Relaxed point defects in FeAlGa (P4/nmm)

Each is one defect in a periodic cell, named by the atoms that it adds and removes. Nearby atoms may have rearranged, and its site needn't be the most stable one. Unless it was free, the lattice is the bulk crystal's, which may come from another functional.

One Fe vacancy (Al20Fe19Ga20, net moment 1.8 μB), relaxed in r2SCAN:
59
Lattice="-3.0864 -3.0864 -8.2534 -9.225 3.0522 0 3.1036 9.2422 0" pbc="T T T"
Ga -6.931 -0.786 -7.486
Ga -3.804 -0.822 -7.479
Ga -10.019 2.245 -7.482
Ga -6.91 2.276 -7.484
Ga -3.842 2.299 -7.49
Ga -9.978 5.346 -7.485
Ga -6.92 5.355 -7.48
Ga -3.854 5.397 -7.489
Ga -0.706 5.434 -7.484
Ga -6.944 8.491 -7.481
Fe -8.461 0.742 -6.18
Fe -5.363 0.739 -6.176
Fe -2.304 0.759 -6.181
Fe -8.464 3.8 -6.163
Fe -5.376 3.833 -6.173
Fe -2.287 3.864 -6.187
Fe -8.446 6.905 -6.182
Fe -5.387 6.927 -6.174
Fe -2.289 6.924 -6.183
Al -3.808 -0.826 -4.915
Al -10.047 2.228 -4.914
Al -6.899 2.266 -4.894
Al -3.826 2.309 -4.903
Al -0.771 2.316 -4.899
Al -6.916 5.365 -4.894
Al -3.839 5.392 -4.9
Al -0.724 5.424 -4.917
Al -6.947 8.488 -4.917
Al -3.819 8.452 -4.896
Al -5.354 0.733 -3.357
Al -2.311 0.747 -3.355
Al -8.471 3.798 -3.401
Al -5.367 3.832 -3.364
Al -2.287 3.869 -3.354
Al -8.447 6.927 -3.354
Al -5.386 6.931 -3.359
Al -5.376 9.979 -3.354
Al -2.271 6.921 -3.339
Al 0.781 6.921 -3.239
Fe -6.917 2.282 -2.102
Fe -3.834 2.3 -2.078
Fe -0.761 2.307 -2.099
Fe -6.913 5.365 -2.104
Fe -3.83 5.377 -2.074
Fe -3.828 8.45 -2.073
Fe 2.333 8.472 -2.057
Fe -0.753 5.386 -2.027
Fe -6.901 8.442 -2.034
Fe -0.75 8.47 -2.029
Ga -2.302 0.778 -0.756
Ga -8.442 3.832 -0.845
Ga -5.377 3.829 -0.773
Ga 0.782 3.834 -0.755
Ga -5.369 6.885 -0.755
Ga -5.348 9.988 -0.755
Ga -2.284 3.821 -0.748
Ga -2.302 6.92 -0.743
Ga 0.802 6.948 -0.692
Ga -2.309 10.018 -0.749

One Ga vacancy (Al20Fe20Ga19), relaxed in r2SCAN:
59
Lattice="-3.0864 -3.0864 -8.2534 -9.225 3.0522 0 3.1036 9.2422 0" pbc="T T T"
Ga -6.901 -0.794 -7.504
Ga -3.853 -0.777 -7.503
Ga -10.02 2.29 -7.495
Ga -6.912 2.309 -7.505
Ga -3.768 2.37 -7.537
Ga -3.769 5.323 -7.53
Ga -0.818 5.313 -7.527
Ga -10.05 5.418 -7.528
Ga -6.917 5.37 -7.508
Ga -6.91 8.415 -7.495
Fe -8.466 0.746 -6.191
Fe -5.366 0.767 -6.196
Fe -2.311 0.78 -6.173
Fe -8.47 3.833 -6.197
Fe -5.355 3.839 -6.188
Fe -8.466 6.899 -6.17
Fe -5.357 6.899 -6.196
Fe -2.282 6.897 -6.174
Fe 0.773 6.911 -6.228
Fe -2.294 3.848 -6.07
Al -3.825 -0.805 -4.889
Al -10.026 2.25 -4.89
Al -6.913 2.293 -4.918
Al -3.858 2.292 -4.899
Al -0.75 2.289 -4.898
Al -6.909 5.359 -4.912
Al -3.852 5.39 -4.897
Al -0.713 5.425 -4.872
Al -6.927 8.469 -4.889
Al -3.82 8.457 -4.92
Al -5.348 9.989 -3.359
Al -5.385 0.754 -3.346
Al -2.308 0.772 -3.345
Al -8.453 3.815 -3.346
Al -5.376 3.832 -3.323
Al -2.296 3.846 -3.346
Al -8.447 6.891 -3.346
Al -5.37 6.913 -3.347
Al -2.297 6.92 -3.342
Al 0.788 6.929 -3.149
Fe -9.962 2.309 -2.102
Fe -6.914 2.281 -2.057
Fe -3.836 2.303 -2.05
Fe -0.762 2.303 -2.056
Fe -6.918 5.359 -2.056
Fe -3.84 5.385 -2.052
Fe -0.784 5.357 -2.089
Fe -6.871 8.412 -2.099
Fe -3.825 8.456 -2.056
Fe -0.777 8.496 -2.092
Ga -2.3 0.697 -0.791
Ga 0.78 3.911 -0.791
Ga -2.225 6.93 -0.787
Ga -5.427 9.981 -0.799
Ga -8.466 3.805 -0.745
Ga -5.38 3.831 -0.737
Ga -2.282 3.86 -0.748
Ga -5.385 6.918 -0.748
Ga -2.266 9.991 -0.747

One Al vacancy (Al19Fe20Ga20, net moment 1.5 μB), relaxed in r2SCAN:
59
Lattice="-3.0864 -3.0864 -8.2534 -9.225 3.0522 0 3.1036 9.2422 0" pbc="T T T"
Ga -6.933 -0.783 -7.483
Ga -3.803 -0.824 -7.469
Ga -10.022 2.24 -7.477
Ga -6.91 2.267 -7.476
Ga -3.83 2.313 -7.472
Ga -9.987 5.355 -7.479
Ga -6.926 5.352 -7.473
Ga -3.85 5.399 -7.479
Ga -0.719 5.429 -7.47
Ga -6.946 8.496 -7.477
Fe -8.45 0.74 -6.193
Fe -5.345 0.73 -6.157
Fe -2.303 0.774 -6.195
Fe -5.377 3.833 -6.167
Fe -2.277 3.886 -6.157
Fe -8.45 6.893 -6.195
Fe -5.407 6.938 -6.16
Fe -2.304 6.929 -6.194
Fe -8.479 3.783 -6.149
Al -3.742 -0.89 -4.92
Al -10.101 2.173 -4.922
Al -6.897 2.25 -4.888
Al -3.815 2.315 -4.895
Al -0.77 2.318 -4.891
Al -6.932 5.361 -4.894
Al -3.845 5.414 -4.89
Al -0.668 5.485 -4.921
Al -3.821 8.452 -4.899
Al -7.018 8.555 -4.926
Al -5.336 0.721 -3.369
Al -2.318 0.744 -3.362
Al -8.481 3.781 -3.412
Al -5.371 3.835 -3.369
Al -2.279 3.887 -3.368
Al -8.44 6.932 -3.358
Al -5.412 6.947 -3.372
Al -5.381 9.965 -3.359
Al -2.269 6.935 -3.345
Fe 0.779 6.925 -3.314
Fe -6.919 2.276 -2.112
Fe -3.833 2.305 -2.087
Fe -0.762 2.308 -2.111
Fe -6.917 5.363 -2.108
Fe -3.83 5.384 -2.084
Fe -3.83 8.448 -2.071
Fe 2.308 8.448 -2.078
Fe -0.732 5.412 -2.041
Fe -6.92 8.46 -2.026
Fe -0.737 8.457 -2.018
Ga -8.449 3.828 -0.851
Ga -2.298 0.796 -0.752
Ga -5.375 3.829 -0.776
Ga -2.281 3.823 -0.756
Ga 0.776 3.823 -0.75
Ga -5.377 6.883 -0.758
Ga -2.309 10.02 -0.754
Ga -2.316 6.915 -0.737
Ga 0.799 6.951 -0.74
Ga -5.338 9.992 -0.748
